Relaxed point defects in Mn5Al8 (I-43m)

Each is one defect in a periodic cell, named by the atoms that it adds and removes. Nearby atoms may have rearranged, and its site needn't be the most stable one. Unless it was free, the lattice is the bulk crystal's, which may come from another functional.

One Mn vacancy (Al64Mn39, net moment 2.5 μB), relaxed in r2SCAN:
103
Lattice="0 9.0381 -9.0381 9.0381 0 -9.0381 -18.0762 -18.0762 18.0762" pbc="T T T"
Al 3.557 5.491 -12.585
Mn 1.603 7.474 -10.602
Mn 4.526 4.497 -10.361
Al 2.82 2.836 -9.325
Mn 0.037 5.856 -9.031
Mn 1.562 1.567 -7.471
Mn -1.551 7.476 -7.476
Al 4.223 1.688 -7.35
Al 1.676 4.213 -7.327
Al 2.82 -0.287 -6.202
Al -0.313 2.822 -6.216
Mn -2.956 2.959 -6.079
Mn -0.014 0.002 -5.84
Al -3.537 5.494 -5.494
Al -1.714 -1.687 -4.821
Al 1.676 1.711 -4.825
Mn -4.51 -1.329 -4.491
Mn 4.526 -1.323 -4.541
Mn -4.512 1.323 -4.497
Mn -1.317 4.519 -4.519
Al 1.674 -1.721 -4.237
Al -1.693 1.665 -4.229
Al -3.537 3.544 -3.544
Mn 0.037 0.007 -3.182
Mn -2.957 -2.956 -2.956
Mn -6.086 2.946 -2.946
Al -0.319 -2.821 -2.821
Al -2.806 -0.311 -2.797
Al -1.714 -4.821 -1.687
Al 1.674 -4.237 -1.721
Al -4.815 -1.688 -1.688
Al -4.225 1.679 -1.679
Mn -1.551 1.562 -1.562
Mn -4.51 -4.491 -1.329
Al -0.919 -0.953 -0.953
Al -6.18 -6.136 -0.277
Al -2.806 -2.797 -0.311
Mn -9.001 -5.856 -0.007
Mn -0.014 -5.84 0.002
Mn -5.842 0 0
Mn -3.177 0 0
Al -2.868 -6.226 0.297
Al -6.218 -2.836 0.287
Al -9.957 -8.085 0.953
Al -0.992 -8.069 0.969
Al -8.076 -0.971 0.971
Mn -4.512 -4.497 1.323
Mn -7.435 -7.474 1.564
Al -4.833 -7.364 1.674
Al -7.364 -4.802 1.721
Al -1.693 -4.229 1.665
Al -4.225 -1.679 1.679
Al -2.868 -8.742 2.812
Al -9.357 -6.217 2.821
Al -8.768 -2.825 2.825
Al -6.18 -9.315 2.903
Mn -6.086 -2.946 2.946
Mn -9.001 -9.045 3.182
Al -5.481 -5.491 3.547
Al -12.593 -3.561 3.561
Al -10.731 -10.703 4.229
Al -7.364 -7.317 4.237
Mn -10.363 -4.519 4.519
Mn -7.717 -4.519 4.519
Al -7.362 -10.749 4.825
Al -10.752 -7.351 4.821
Al -5.494 -12.589 5.487
Al -12.593 -5.477 5.477
Mn -9.053 -9.04 5.84
Mn -11.994 -11.997 6.079
Mn -15.144 -6.109 6.109
Al -9.352 -11.86 6.216
Al -11.906 -9.335 6.226
Al -6.218 -8.751 6.202
Al -8.768 -6.213 6.213
Al -7.362 -13.251 7.327
Al -13.25 -7.296 7.296
Al -10.731 -13.847 7.373
Al -13.871 -10.712 7.364
Mn -7.476 -10.605 7.471
Mn -10.62 -7.486 7.486
Al -10.03 -10.007 8.069
Al -16.994 -8.063 8.063
Al -8.076 -8.067 8.067
Al -11.906 -11.85 8.742
Mn -9.053 -12.236 9.036
Mn -12.327 -9.038 9.038
Al -11.844 -15.279 9.349
Al -15.218 -11.941 9.315
Al -16.994 -10.013 10.013
Mn -13.548 -13.585 10.367
Mn -10.62 -10.59 10.59
Al -10.752 -13.255 10.725
Al -13.25 -10.781 10.781
Al -11.844 -17.765 11.835
Al -17.798 -11.868 11.868
Mn -11.996 -15.12 11.995
Mn -15.144 -11.967 11.967
Al -14.532 -14.525 12.589
Mn -13.548 -16.747 13.529
Mn -16.748 -13.557 13.557
Al -15.218 -17.8 15.174
Al -17.798 -15.246 15.246

One Al vacancy (Al63Mn40), relaxed in r2SCAN:
103
Lattice="0 9.0381 -9.0381 9.0381 0 -9.0381 -18.0762 -18.0762 18.0762" pbc="T T T"
Al 5.486 3.531 -12.56
Al 3.531 5.486 -12.56
Mn 2.995 2.995 -11.936
Mn 7.47 1.577 -10.607
Mn 1.577 7.47 -10.607
Mn 4.531 4.531 -10.342
Al 2.842 2.842 -9.327
Mn 3.191 0.006 -9.027
Mn 5.846 0.005 -9.031
Mn 0.006 3.191 -9.027
Mn 0.005 5.846 -9.031
Mn 1.569 1.569 -7.472
Mn -1.584 -1.584 -7.449
Al 4.221 1.705 -7.341
Al 1.705 4.221 -7.341
Al 0.299 -2.802 -6.199
Al 2.85 -0.289 -6.22
Al -2.802 0.299 -6.199
Al -0.289 2.85 -6.22
Mn 0.005 0.005 -5.841
Al -1.686 -1.686 -4.819
Al 1.694 1.694 -4.814
Mn 1.325 -4.433 -4.477
Mn 4.511 -1.334 -4.516
Mn -4.433 1.325 -4.477
Mn -1.334 4.511 -4.516
Al 1.7 -1.661 -4.233
Al -1.661 1.7 -4.233
Mn 0.017 0.017 -3.184
Mn -6.076 -6.076 -2.961
Mn -2.953 -2.953 -2.972
Al -0.306 -2.763 -2.837
Al -2.763 -0.306 -2.837
Al -1.572 -4.841 -1.769
Al -4.841 -1.572 -1.769
Al 1.584 -4.29 -1.719
Al -4.29 1.584 -1.719
Mn -4.512 -4.512 -1.336
Al -8.06 -8.06 -0.957
Al -0.944 -0.944 -0.935
Al -6.194 -6.194 -0.3
Al -2.823 -2.823 -0.348
Mn -3.2 -9.028 0.009
Mn -9.028 -3.2 0.009
Al -2.818 -6.177 0.259
Al -6.177 -2.818 0.259
Al -8.011 -10.003 1.028
Al -0.972 -8.061 0.971
Al -10.003 -8.011 1.028
Al -8.061 -0.972 0.971
Mn -4.544 -4.544 1.331
Mn -7.44 -7.44 1.53
Mn -1.566 -1.566 1.555
Al -4.325 -10.621 1.71
Al -4.792 -7.378 1.682
Al -7.378 -4.792 1.682
Al -10.621 -4.325 1.71
Al -1.731 -4.207 1.688
Al -4.207 -1.731 1.688
Mn -6.113 -11.96 2.937
Mn -11.96 -6.113 2.937
Mn -2.95 -6.089 2.948
Mn -6.089 -2.95 2.948
Al -6.304 -9.111 3.061
Al -9.111 -6.304 3.061
Mn -9.039 -9.039 3.231
Al -5.645 -5.645 3.578
Al -3.596 -3.596 3.567
Al -10.752 -10.752 4.221
Mn -4.528 -10.335 4.51
Mn -10.335 -4.528 4.51
Al -7.397 -10.78 4.82
Al -10.78 -7.397 4.82
Al -5.478 -12.567 5.477
Al -12.567 -5.478 5.477
Mn -9.128 -9.128 5.878
Al -6.433 -8.597 5.956
Al -8.597 -6.433 5.956
Mn -11.999 -11.999 6.096
Al -8.737 -15.238 6.214
Al -9.352 -11.879 6.225
Al -11.879 -9.352 6.225
Al -15.238 -8.737 6.214
Al -7.339 -13.252 7.334
Al -13.252 -7.339 7.334
Al -10.73 -13.84 7.364
Al -13.84 -10.73 7.364
Mn -7.479 -10.598 7.465
Mn -10.598 -7.479 7.465
Al -8.067 -8.067 8.041
Al -10.032 -10.032 8.104
Al -11.891 -11.891 8.818
Mn -9.026 -14.878 9.019
Mn -14.878 -9.026 9.019
Al -11.903 -15.25 9.299
Al -15.25 -11.903 9.299
Mn -13.554 -13.554 10.37
Al -11.896 -17.811 11.86
Al -17.811 -11.896 11.86
Al -12.559 -12.559 12.535
Al -14.514 -14.514 12.587
Mn -13.556 -16.751 13.552
Mn -16.751 -13.556 13.552
